Relaxed structures from a DFT study of interstitial H in amorphous In-Ga-Zn oxide (In:Ga:Zn = 1:2:1)

They can include metastable forms and reference structures, such as a clean host or a free molecule. Learned potentials proposed many of the starting structures, and made any amorphous part.

A periodic cell (Ga36HIn18O99Zn18, charge +1), relaxed in r2SCAN:
172
Lattice="13.0226 0 0 0 13.0226 0 0 0 13.0226" pbc="T T T"
Ga 3.839 2.643 0.01
In 8.843 12.43 0.091
O 0.756 12.085 0.175
Zn 6.886 1.665 0.266
O 6.518 9.225 0.418
O 2.081 6.553 0.484
Ga 5.994 7.435 0.533
Zn 9.044 6.855 0.608
O 10.808 2.792 0.837
O 3.972 11.136 0.815
O 7.299 3.539 0.95
O 6.039 12.95 0.99
Ga 10.96 9.145 1.069
Zn 2.113 11.009 1.19
O 1.344 9.285 1.372
O 8.601 1.08 1.522
O 9.883 5.343 1.602
O 11.95 7.657 1.636
O 4.562 2.402 1.716
O 9.287 8.512 1.651
In 12.299 12.193 1.655
In 5.845 10.777 1.779
In 9.105 3.197 2.08
In 5.505 4.456 2.074
O 8.148 11.398 2.06
In 1.597 5.511 2.188
O 5.737 6.629 2.18
O 11.467 10.465 2.208
Zn 12.426 2.863 2.268
Ga 11.447 6.041 2.34
O 12.742 4.754 2.432
O 1.389 2.307 2.627
Zn 5.041 0.615 2.656
O 3.321 4.588 2.709
Zn 0.332 8.479 2.784
Ga 8.496 9.659 2.838
O 12.263 0.861 2.941
Ga 8.187 0.045 2.983
Ga 3.155 2.774 2.969
O 1.055 11.896 3.027
O 6.725 9.271 3.14
O 5.132 11.722 3.549
Ga 1.17 0.727 3.563
O 10.688 3.021 3.566
O 1.196 6.928 3.628
Ga 5.685 7.832 3.624
O 6.74 0.792 3.83
O 3.463 1.142 3.831
O 8.088 3.884 3.826
O 4.068 8.706 3.776
O 5.293 3.707 4.032
O 9.649 0.047 4.119
O 11.103 6.399 4.187
Ga 10.984 1.332 4.261
Zn 3.746 10.595 4.339
O 9.47 9.725 4.388
O 12.588 9.109 4.515
Ga 0.352 10.814 4.466
Zn 10.772 8.351 4.625
In 9.706 4.82 4.756
In 2.666 7.707 4.942
In 6.812 2.66 5.038
O 5.944 6.689 5.028
O 1.983 10.182 5.103
Ga 4.971 5.11 5.201
Zn 12.939 6.017 5.239
Ga 5.923 12.418 5.172
O 1.253 0.728 5.389
O 0.655 4.216 5.508
In 9.792 11.476 5.451
O 12.146 11.681 5.525
O 3.295 5.654 5.589
O 7.5 11.66 5.771
O 11.654 1.312 5.94
In 3.305 0.852 5.953
O 4.092 11.867 5.979
O 8.915 6.306 6.074
O 5.614 1.002 6.21
Zn 12.264 3.156 6.278
O 10.377 3.701 6.3
O 1.107 7.254 6.267
Ga 2.23 4.336 6.404
Ga 12.918 0.038 6.603
O 8.038 2.05 6.591
O 3.316 2.849 6.629
O 6.038 4.392 6.569
Zn 7.09 6.153 6.61
Zn 12.868 8.709 6.575
O 3.608 8.632 6.703
O 10.872 8.591 6.819
O 11.83 6.018 7.046
In 2.631 10.62 7.14
Ga 10.233 6.801 7.26
Ga 9.423 2.864 7.546
O 10.187 11.505 7.497
Ga 6.935 0.975 7.638
Zn 7.226 10.922 7.554
O 1.433 12.388 7.556
Zn 4.883 3.293 7.752
Ga 5.017 8.48 7.881
O 6.482 7.378 8.038
O 1.009 9.399 7.994
O 2.058 5.147 8.111
In 2.13 7.385 8.09
O 8.443 9.501 8.082
O 12.478 3.287 8.166
Ga 10.258 9.768 8.159
O 5.49 10.238 8.195
O 12.239 0.315 8.453
O 7.375 12.538 8.613
O 9.448 1.414 8.719
In 12.859 5.236 8.72
Ga 10.464 12.935 8.678
O 6.054 2.056 8.804
O 9.25 6.826 8.906
O 9.094 3.99 8.978
Ga 7.864 8.059 9.02
O 3.857 7.848 9.151
O 2.908 11.101 9.252
Ga 1.266 12.121 9.395
O 0.614 7.054 9.489
O 4.072 3.523 9.571
In 12.823 2.04 9.701
O 11.003 9.203 9.732
Ga 4.64 10.863 9.742
Ga 2.607 4.558 9.838
Ga 9.64 5.379 10.055
In 0.434 9.05 10.093
O 11.432 5.614 10.192
O 0.985 3.802 10.346
O 10.212 12.063 10.312
Ga 5.494 2.734 10.406
O 0.13 11.073 10.399
H 9.349 11.642 10.448
O 1.23 0.638 10.461
Zn 7.109 12.771 10.491
In 8.923 2.56 10.553
O 5.206 12.33 10.671
O 3.097 5.981 10.85
O 8.092 8.651 10.781
O 11.036 2.103 10.918
O 6.963 3.683 10.89
O 5.215 9.469 10.861
Ga 3.84 8.001 10.973
Ga 9.951 8.803 11.196
O 2.289 8.885 11.42
Zn 11.659 11.372 11.537
O 8.067 1.001 11.735
O 9.186 4.518 11.679
Ga 12.016 6.602 11.653
Ga 6.844 9.716 11.697
O 7.776 11.305 11.72
O 5.209 1.857 12.014
O 12.83 8.194 11.992
O 10.233 7.201 12.052
Ga 1.279 0.591 12.325
Zn 0.718 3.863 12.284
Ga 7.053 4.641 12.426
O 4.517 7.283 12.535
O 10.515 10.037 12.484
Ga 11.366 1.578 12.62
Ga 3.495 5.628 12.599
In 4.523 12.707 12.557
O 12.441 5.202 12.745
O 0.147 1.967 12.787
O 7.355 6.407 12.842
O 2.935 0.962 12.948
O 2.568 3.934 12.877
Zn 10.68 4.489 12.883
Ga 1.454 8.203 12.925
O 5.091 4.612 13
O 10.964 12.81 13.016

A periodic cell (Ga36HIn18O99Zn18, charge +1), relaxed in HSE06:
172
Lattice="13.0226 0 0 0 13.0226 0 0 0 13.0226" pbc="T T T"
In 8.825 12.462 0.098
O 0.757 12.094 0.189
Zn 6.879 1.688 0.258
O 6.493 9.236 0.414
O 2.103 6.546 0.497
Ga 5.987 7.441 0.532
Zn 9.05 6.847 0.613
O 10.796 2.78 0.834
O 3.98 11.154 0.828
O 7.298 3.548 0.962
O 6.041 12.959 0.988
Ga 10.948 9.135 1.068
Zn 2.113 10.993 1.168
O 1.35 9.27 1.356
O 8.599 1.084 1.532
O 9.898 5.337 1.602
O 11.937 7.652 1.644
O 9.276 8.516 1.648
In 12.287 12.169 1.639
O 4.538 2.403 1.694
In 5.841 10.785 1.787
In 9.109 3.203 2.084
In 5.462 4.462 2.062
O 8.145 11.407 2.065
In 1.614 5.534 2.205
O 5.703 6.639 2.176
O 11.457 10.457 2.193
Zn 12.414 2.869 2.273
Ga 11.455 6.032 2.347
O 12.768 4.763 2.41
O 1.364 2.247 2.638
Zn 5.065 0.629 2.664
O 3.293 4.546 2.716
Zn 0.33 8.478 2.776
Ga 8.491 9.665 2.834
O 12.23 0.824 2.93
Ga 3.117 2.737 2.937
Ga 8.191 0.049 2.989
O 1.02 11.876 3.034
O 6.722 9.271 3.124
Ga 1.082 0.691 3.577
O 10.71 3.012 3.554
O 1.22 6.946 3.629
Ga 5.682 7.839 3.62
O 5.146 11.721 3.559
O 6.754 0.8 3.838
O 3.53 1.179 3.843
O 8.143 3.858 3.85
O 4.069 8.708 3.803
O 5.358 3.757 4.015
O 9.634 0.051 4.145
O 11.103 6.387 4.188
Ga 10.975 1.327 4.257
O 9.467 9.732 4.382
Zn 3.756 10.597 4.37
O 12.594 9.108 4.516
Ga 0.347 10.812 4.484
Zn 10.779 8.361 4.63
In 9.723 4.819 4.779
In 6.824 2.668 5.029
O 5.954 6.707 5.024
In 2.675 7.709 4.957
O 1.978 10.196 5.123
Ga 4.992 5.126 5.197
Ga 5.928 12.424 5.175
Zn 12.946 6.017 5.255
O 1.28 0.673 5.386
O 0.664 4.221 5.518
In 9.768 11.472 5.452
O 12.134 11.673 5.534
O 3.309 5.654 5.575
O 7.494 11.651 5.772
In 3.325 0.87 5.921
O 11.706 1.317 5.903
O 4.088 11.885 5.987
O 8.926 6.295 6.088
O 5.622 1.004 6.204
Zn 12.271 3.157 6.294
O 10.373 3.673 6.298
O 1.118 7.258 6.269
Ga 2.244 4.344 6.399
Ga 12.913 0.022 6.607
O 8.015 2.072 6.605
O 3.311 2.846 6.632
O 6.035 4.405 6.568
Zn 7.091 6.171 6.612
Zn 12.878 8.71 6.589
O 3.607 8.643 6.714
O 10.876 8.592 6.828
O 11.824 6.017 7.051
In 2.621 10.632 7.145
Ga 10.236 6.81 7.27
O 10.169 11.508 7.487
Ga 6.917 0.99 7.642
Ga 9.402 2.873 7.554
Zn 7.224 10.931 7.565
O 1.391 12.355 7.576
Zn 4.878 3.307 7.751
Ga 5.016 8.49 7.889
O 6.485 7.396 8.042
O 1.026 9.39 8.007
O 2.065 5.154 8.103
In 2.139 7.388 8.088
O 8.441 9.503 8.087
O 12.495 3.3 8.177
Ga 10.251 9.774 8.16
O 5.488 10.242 8.204
O 12.206 0.337 8.437
O 7.363 12.555 8.613
O 9.437 1.424 8.725
In 12.865 5.243 8.713
Ga 10.443 12.941 8.668
O 6.034 2.06 8.808
O 9.247 6.826 8.909
O 9.092 3.992 8.986
Ga 7.866 8.063 9.025
O 3.862 7.837 9.149
O 2.919 11.119 9.247
Ga 1.266 12.103 9.408
O 0.622 7.055 9.463
O 4.087 3.559 9.575
In 12.81 2.037 9.691
O 10.99 9.208 9.728
Ga 4.643 10.867 9.748
Ga 2.604 4.563 9.829
Ga 9.649 5.379 10.052
In 0.455 9.033 10.097
O 11.437 5.635 10.172
O 0.997 3.784 10.333
O 10.206 12.053 10.292
Ga 5.5 2.76 10.404
O 0.14 11.045 10.406
O 1.191 0.623 10.459
H 9.34 11.661 10.464
Zn 7.106 12.774 10.495
In 8.935 2.571 10.56
O 5.212 12.313 10.7
O 3.081 5.984 10.848
O 8.091 8.658 10.783
O 11.039 2.096 10.921
O 6.971 3.69 10.908
O 5.225 9.471 10.855
Ga 3.849 8.001 10.966
Ga 9.95 8.789 11.19
O 2.298 8.876 11.42
Zn 11.637 11.342 11.506
O 8.071 1.016 11.734
O 9.203 4.516 11.667
Ga 12.01 6.59 11.652
Ga 6.848 9.727 11.701
O 7.79 11.312 11.734
O 5.208 1.871 12.002
O 10.236 7.193 12.049
O 12.854 8.161 11.975
Ga 1.268 0.587 12.319
Zn 0.726 3.852 12.266
Ga 7.04 4.648 12.443
O 4.529 7.273 12.514
O 10.536 10.003 12.473
Ga 11.364 1.568 12.621
Ga 3.497 5.626 12.585
In 4.531 12.709 12.568
O 12.44 5.184 12.721
O 0.14 1.958 12.784
O 2.937 0.953 12.9
O 2.58 3.929 12.853
Zn 10.683 4.477 12.887
O 7.353 6.407 12.862
Ga 1.464 8.183 12.918
Ga 3.828 2.629 13.011
O 5.094 4.628 13.005
O 10.945 12.806 13.015

A periodic cell (Ga36HIn18O99Zn18, charge -1), relaxed in r2SCAN:
172
Lattice="13.0226 0 0 0 13.0226 0 0 0 13.0226" pbc="T T T"
O 1.003 12.112 0.196
Zn 7.081 1.58 0.309
O 2.06 6.506 0.437
O 6.53 9.193 0.424
Zn 9.038 6.936 0.621
Ga 5.977 7.433 0.551
O 4.137 11.075 0.666
O 10.883 2.816 0.85
O 7.312 3.622 0.946
Zn 2.295 10.883 0.934
H 9.263 11.857 0.987
O 6.03 0.001 1.065
Ga 10.915 9.222 1.063
O 1.435 9.251 1.322
O 8.562 1.316 1.639
O 9.883 5.395 1.591
O 11.907 7.691 1.584
In 12.426 12.211 1.568
O 4.539 2.448 1.716
O 9.271 8.596 1.703
In 5.914 10.802 1.801
In 9.111 3.279 2.109
In 5.52 4.434 2.057
In 1.586 5.572 2.205
O 5.661 6.587 2.17
O 11.729 10.415 2.159
Zn 12.415 2.908 2.289
Ga 11.441 6.095 2.343
O 12.732 4.807 2.435
O 1.349 2.333 2.638
O 7.846 11.344 2.552
Zn 5.015 0.653 2.654
O 3.292 4.612 2.696
Zn 0.254 8.614 2.712
Ga 8.172 0.083 2.893
O 12.234 0.879 2.912
Ga 3.116 2.798 2.938
Ga 8.419 9.636 2.986
O 1.021 11.951 3.101
O 6.671 9.134 3.155
O 5.047 11.726 3.541
Ga 1.11 0.761 3.595
O 10.701 3.077 3.598
O 1.124 7.023 3.573
Ga 5.595 7.772 3.627
O 4.003 8.695 3.744
O 6.707 0.806 3.843
O 3.432 1.181 3.825
O 8.08 3.96 3.867
O 5.279 3.717 4.028
O 9.604 0.087 4.116
Ga 10.952 1.339 4.223
O 11.084 6.426 4.195
Zn 3.682 10.611 4.3
O 12.562 9.134 4.526
O 9.478 9.737 4.474
Ga 0.299 10.853 4.471
Zn 10.763 8.365 4.679
In 9.715 4.834 4.802
In 2.592 7.743 4.906
In 6.808 2.661 4.999
O 5.9 6.673 5.049
O 1.941 10.173 5.086
Ga 5.915 12.444 5.112
Ga 4.93 5.098 5.206
Zn 12.894 6.026 5.226
O 1.204 0.806 5.423
O 0.634 4.236 5.461
O 3.248 5.66 5.545
In 9.702 11.551 5.481
O 12.11 11.683 5.576
O 7.458 11.672 5.78
In 3.273 0.862 5.939
O 11.612 1.319 5.914
O 4.043 11.884 5.976
O 8.903 6.317 6.108
O 5.576 1.017 6.197
Zn 12.266 3.138 6.234
O 1.065 7.245 6.24
O 10.392 3.713 6.339
Ga 2.2 4.338 6.379
Ga 12.858 0.058 6.633
O 8.031 2.064 6.568
O 3.296 2.862 6.62
O 6.003 4.398 6.578
Zn 7.069 6.139 6.611
Zn 12.855 8.735 6.553
O 3.591 8.628 6.671
O 10.87 8.584 6.839
O 11.807 6.005 7.057
In 2.609 10.63 7.101
Ga 10.225 6.812 7.295
Ga 9.419 2.84 7.545
Zn 7.204 10.917 7.546
O 10.151 11.539 7.536
O 1.407 12.405 7.542
Ga 6.901 0.993 7.59
Zn 4.859 3.284 7.75
Ga 5 8.477 7.854
In 2.132 7.377 8.036
O 6.469 7.379 8.034
O 1.007 9.388 7.955
O 8.427 9.482 8.021
O 12.648 3.261 8.094
O 2.088 5.154 8.083
Ga 10.233 9.797 8.147
O 5.48 10.226 8.181
O 12.182 0.318 8.477
O 7.35 12.558 8.539
O 9.449 1.423 8.739
In 12.869 5.219 8.713
O 6.088 2.094 8.788
Ga 10.409 12.893 8.844
O 9.229 6.847 8.928
O 9.136 4.013 8.96
Ga 7.842 8.083 9.015
O 3.851 7.813 9.111
O 2.889 11.053 9.201
O 0.635 7.041 9.445
Ga 1.313 12.128 9.377
O 4.075 3.506 9.58
In 12.84 2.037 9.678
O 11.017 9.196 9.687
Ga 4.619 10.876 9.716
Ga 2.622 4.566 9.816
Ga 9.633 5.401 10.064
In 0.441 9.023 10.05
O 11.429 5.646 10.162
O 0.982 3.852 10.317
O 1.257 0.642 10.435
Ga 5.553 2.779 10.398
O 0.219 11.039 10.362
O 10.126 12.062 10.45
Zn 7.012 12.794 10.38
In 8.951 2.597 10.538
O 5.048 12.46 10.504
O 6.978 3.818 10.82
O 3.119 5.99 10.827
O 8.079 8.714 10.76
O 5.146 9.453 10.82
O 11.093 2.221 10.918
Ga 3.826 7.974 10.938
Ga 9.954 8.836 11.151
O 2.282 8.866 11.393
Zn 11.736 11.443 11.389
O 8.084 1.025 11.621
O 9.208 4.531 11.683
Ga 11.976 6.611 11.65
Ga 6.753 9.694 11.692
O 7.329 11.394 11.716
O 12.834 8.178 11.946
O 5.361 1.896 12.011
O 10.194 7.219 12.014
Ga 1.393 0.628 12.305
Zn 0.77 3.927 12.265
Ga 7.064 4.669 12.42
O 10.58 10.035 12.42
In 9.165 12.26 12.363
O 4.511 7.287 12.524
In 4.695 12.726 12.504
Ga 11.518 1.665 12.601
Ga 3.516 5.619 12.579
O 0.298 2.044 12.741
O 12.443 5.219 12.727
O 2.632 3.92 12.794
O 11.395 12.877 12.834
O 3.076 0.98 12.853
Zn 10.688 4.497 12.899
O 7.361 6.44 12.852
Ga 1.444 8.156 12.882
Ga 3.94 2.661 12.984
O 5.107 4.619 12.971

A periodic cell (Ga36HIn18O99Zn18, charge -1), relaxed in HSE06:
172
Lattice="13.0226 0 0 0 13.0226 0 0 0 13.0226" pbc="T T T"
O 1.018 12.121 0.213
Zn 7.092 1.587 0.31
O 2.077 6.502 0.45
O 6.507 9.199 0.417
Ga 5.97 7.435 0.548
Zn 9.042 6.922 0.632
O 4.151 11.094 0.675
O 10.88 2.803 0.85
Zn 2.306 10.863 0.904
O 7.308 3.632 0.959
H 9.265 11.899 0.961
O 6.032 0.012 1.056
Ga 10.905 9.211 1.057
O 1.442 9.239 1.304
O 9.899 5.383 1.595
O 11.895 7.684 1.591
In 12.428 12.189 1.558
O 8.559 1.332 1.659
O 4.52 2.453 1.696
O 9.265 8.595 1.705
In 5.916 10.812 1.805
In 5.487 4.438 2.045
In 9.115 3.283 2.116
O 11.73 10.401 2.135
In 1.606 5.595 2.222
O 5.631 6.596 2.165
Zn 12.407 2.915 2.294
Ga 11.452 6.084 2.349
O 12.76 4.816 2.418
O 7.855 11.347 2.53
Zn 5.042 0.669 2.658
O 1.328 2.285 2.657
O 3.271 4.577 2.703
Zn 0.251 8.616 2.7
Ga 8.184 0.082 2.893
O 12.206 0.849 2.904
Ga 3.087 2.767 2.91
Ga 8.416 9.64 2.98
O 6.67 9.139 3.14
O 0.988 11.938 3.114
Ga 1.031 0.736 3.614
O 10.718 3.07 3.591
O 1.149 7.044 3.571
Ga 5.595 7.781 3.621
O 5.065 11.727 3.552
O 6.729 0.811 3.848
O 3.498 1.214 3.833
O 4.008 8.7 3.774
O 8.126 3.944 3.886
O 5.337 3.758 4.012
O 9.597 0.086 4.137
Ga 10.944 1.336 4.22
O 11.088 6.413 4.197
Zn 3.699 10.613 4.337
O 12.565 9.134 4.528
O 9.476 9.743 4.465
Ga 0.296 10.85 4.492
Zn 10.768 8.373 4.683
In 9.73 4.835 4.819
In 2.596 7.752 4.919
In 6.823 2.668 4.986
O 5.91 6.687 5.039
O 1.937 10.18 5.106
Ga 5.932 12.452 5.106
Ga 4.947 5.112 5.198
Zn 12.898 6.023 5.249
O 1.233 0.759 5.425
O 0.641 4.238 5.479
O 3.26 5.661 5.531
In 9.685 11.543 5.483
O 12.101 11.675 5.587
O 7.457 11.657 5.776
In 3.297 0.878 5.906
O 11.661 1.323 5.881
O 4.029 11.896 5.987
O 8.914 6.309 6.115
O 5.584 1.012 6.183
O 1.073 7.251 6.241
Zn 12.268 3.141 6.257
O 10.382 3.688 6.335
Ga 2.215 4.346 6.374
Ga 12.854 0.043 6.638
O 8.006 2.087 6.58
O 3.292 2.86 6.622
O 5.997 4.414 6.576
Zn 7.069 6.156 6.607
Zn 12.861 8.738 6.564
O 3.586 8.637 6.684
O 10.87 8.585 6.848
O 11.802 6.002 7.066
In 2.597 10.643 7.109
Ga 10.226 6.818 7.302
O 10.135 11.538 7.532
Ga 6.88 1.009 7.591
Ga 9.399 2.847 7.551
Zn 7.197 10.923 7.554
O 1.364 12.37 7.562
Zn 4.853 3.305 7.75
Ga 4.994 8.484 7.862
In 2.135 7.382 8.033
O 6.467 7.394 8.033
O 1.019 9.38 7.969
O 8.421 9.483 8.032
O 12.627 3.276 8.119
O 2.091 5.162 8.075
Ga 10.222 9.799 8.15
O 5.474 10.227 8.191
O 12.157 0.339 8.464
O 7.332 12.574 8.529
O 9.44 1.43 8.742
In 12.87 5.225 8.716
O 6.059 2.095 8.789
Ga 10.397 12.9 8.835
O 9.222 6.84 8.926
O 9.13 4.008 8.969
Ga 7.842 8.079 9.016
O 3.852 7.799 9.107
O 2.894 11.071 9.199
O 0.64 7.043 9.425
Ga 1.304 12.112 9.389
O 4.091 3.549 9.584
In 12.829 2.034 9.675
O 10.993 9.201 9.691
Ga 4.615 10.876 9.723
Ga 2.62 4.577 9.808
Ga 9.639 5.395 10.058
O 11.427 5.671 10.148
In 0.458 9.01 10.056
O 0.992 3.844 10.301
O 1.221 0.629 10.437
Ga 5.559 2.803 10.395
O 0.22 11.015 10.371
O 10.13 12.075 10.444
Zn 7.005 12.795 10.377
In 8.967 2.599 10.546
O 5.052 12.441 10.535
O 6.987 3.824 10.835
O 3.1 5.997 10.828
O 8.068 8.694 10.763
O 5.143 9.451 10.816
O 11.098 2.21 10.926
Ga 3.827 7.968 10.931
Ga 9.939 8.828 11.152
O 2.286 8.855 11.392
Zn 11.723 11.424 11.381
O 8.089 1.033 11.615
O 9.226 4.525 11.671
Ga 11.964 6.607 11.653
Ga 6.748 9.69 11.688
O 7.36 11.374 11.679
O 12.848 8.156 11.935
O 5.355 1.911 11.997
O 10.196 7.224 12.027
Zn 0.777 3.921 12.246
Ga 1.385 0.626 12.303
In 9.161 12.262 12.336
Ga 7.049 4.67 12.435
O 10.57 10.021 12.417
O 4.521 7.276 12.504
In 4.691 12.739 12.514
Ga 11.525 1.653 12.607
Ga 3.515 5.619 12.568
O 0.299 2.042 12.739
O 12.442 5.209 12.704
O 3.074 0.983 12.814
O 2.642 3.92 12.772
O 11.415 12.868 12.832
Zn 10.694 4.482 12.902
O 7.358 6.434 12.875
Ga 1.45 8.138 12.876
Ga 3.935 2.657 12.966
O 5.106 4.63 12.975

A periodic cell (Ga36HIn18O99Zn18, charge +1), relaxed in r2SCAN:
172
Lattice="13.0226 0 0 0 13.0226 0 0 0 13.0226" pbc="T T T"
O 10.986 12.835 0.011
Zn 6.878 1.716 0.237
O 0.846 12.091 0.203
In 8.893 12.651 0.339
O 6.394 9.267 0.363
O 2.016 6.49 0.46
Ga 5.948 7.459 0.487
Zn 9.012 6.876 0.586
O 10.806 2.792 0.842
O 4.029 11.167 0.818
O 7.311 3.556 0.952
Ga 10.929 9.152 1.002
O 6.127 12.982 0.991
Zn 2.178 10.973 1.131
O 1.361 9.271 1.331
O 9.864 5.371 1.588
O 11.908 7.674 1.619
O 9.245 8.554 1.595
In 12.348 12.177 1.613
O 8.601 1.174 1.729
O 4.566 2.38 1.681
In 5.873 10.782 1.808
In 5.496 4.462 2.047
In 9.114 3.258 2.126
O 5.736 6.636 2.146
O 11.411 10.487 2.123
In 1.579 5.526 2.219
O 8.152 11.457 2.181
Zn 12.419 2.87 2.275
Ga 11.428 6.058 2.337
O 12.721 4.77 2.419
Zn 5.051 0.617 2.644
O 1.376 2.303 2.63
O 3.311 4.577 2.659
Zn 0.303 8.514 2.741
Ga 8.517 9.68 2.85
O 12.255 0.849 2.935
Ga 3.149 2.764 2.93
O 1.048 11.892 3.04
Ga 8.159 0.077 3.146
O 6.745 9.259 3.121
O 5.131 11.739 3.546
Ga 1.148 0.722 3.567
O 10.715 3.05 3.587
O 1.176 6.974 3.608
Ga 5.676 7.835 3.594
O 4.064 8.72 3.742
O 3.469 1.155 3.818
O 6.682 0.834 3.895
O 8.099 3.919 3.88
O 5.288 3.732 4.009
O 9.653 0.077 4.212
O 11.09 6.413 4.188
Ga 11 1.351 4.265
Zn 3.745 10.602 4.327
O 9.485 9.724 4.399
O 12.581 9.144 4.478
Ga 0.377 10.831 4.479
Zn 10.785 8.355 4.643
In 9.718 4.841 4.821
In 2.63 7.765 4.923
O 5.926 6.702 5.01
In 6.788 2.706 5.077
O 1.992 10.174 5.117
Ga 4.936 5.135 5.175
Ga 5.89 12.434 5.194
Zn 12.894 6.043 5.252
O 1.272 0.695 5.394
O 0.617 4.244 5.488
In 9.835 11.466 5.461
O 3.256 5.68 5.559
O 12.172 11.649 5.576
O 7.477 11.677 5.755
In 3.313 0.873 5.939
O 11.703 1.306 5.926
O 4.084 11.868 5.964
O 8.912 6.329 6.118
O 1.04 7.305 6.237
O 5.568 1.002 6.255
Zn 12.252 3.152 6.274
O 10.35 3.648 6.319
Ga 2.199 4.353 6.375
O 6.007 4.408 6.543
Ga 12.936 0.03 6.624
O 7.995 2.036 6.621
O 3.292 2.876 6.603
Zn 7.075 6.164 6.588
Zn 12.864 8.809 6.579
O 3.591 8.649 6.669
O 10.878 8.632 6.833
O 11.766 6.008 7.05
In 2.689 10.636 7.164
Ga 10.211 6.865 7.311
Zn 7.183 10.91 7.517
O 10.176 11.541 7.489
Ga 9.366 2.866 7.576
O 1.452 12.365 7.584
Ga 6.903 0.948 7.678
Zn 4.852 3.305 7.729
Ga 4.971 8.405 7.863
O 6.464 7.35 8.033
In 2.048 7.374 8.05
O 1.048 9.426 8.019
O 8.414 9.487 8.009
O 2.01 5.139 8.09
O 5.449 10.178 8.145
O 12.506 3.27 8.15
Ga 10.211 9.822 8.163
O 12.248 0.327 8.452
O 9.405 1.414 8.749
In 12.817 5.221 8.705
O 7.254 12.487 8.656
Ga 10.479 12.944 8.722
O 6.022 2.088 8.768
O 9.071 4.014 9
O 9.224 6.9 8.972
Ga 7.787 8.113 9.029
O 3.798 7.67 9.06
O 3.021 11.215 9.316
Ga 1.281 12.113 9.42
O 0.547 7.053 9.476
O 4.067 3.536 9.567
In 12.839 2.039 9.699
O 11.002 9.229 9.704
Ga 2.58 4.542 9.806
Ga 4.698 10.697 9.772
Ga 9.601 5.412 10.079
In 0.414 9.05 10.104
O 11.402 5.583 10.181
O 9.972 12.081 10.244
O 0.969 3.801 10.345
Ga 5.506 2.74 10.374
O 0.106 11.079 10.403
Zn 8.017 12.502 10.41
O 1.246 0.641 10.456
In 8.951 2.574 10.585
O 8.022 8.828 10.742
O 5.214 9.119 10.672
O 11.065 2.135 10.926
O 6.978 3.638 10.916
O 3.058 5.934 10.868
Ga 3.783 7.82 10.905
Ga 9.896 8.729 11.094
O 5.731 11.601 11.057
Zn 11.432 11.364 11.27
O 2.279 8.813 11.37
Ga 12.009 6.584 11.621
O 9.161 4.528 11.704
Ga 6.632 9.855 11.653
O 8.173 0.984 11.817
O 5.242 1.774 11.94
O 10.181 7.152 11.977
O 12.799 8.181 11.995
O 8.098 11.14 12.116
H 8.938 10.604 12.163
Ga 1.321 0.576 12.317
Zn 0.719 3.859 12.287
Ga 7.075 4.652 12.42
O 10.454 9.978 12.382
In 4.666 12.672 12.516
Ga 11.406 1.589 12.622
Ga 3.468 5.566 12.623
O 4.438 7.226 12.561
O 12.427 5.191 12.723
O 3.022 0.893 12.848
O 0.187 1.954 12.792
O 2.579 3.864 12.843
O 7.325 6.435 12.801
Zn 10.673 4.485 12.889
Ga 1.449 8.163 12.898
Ga 3.871 2.592 12.983
O 5.092 4.551 12.965
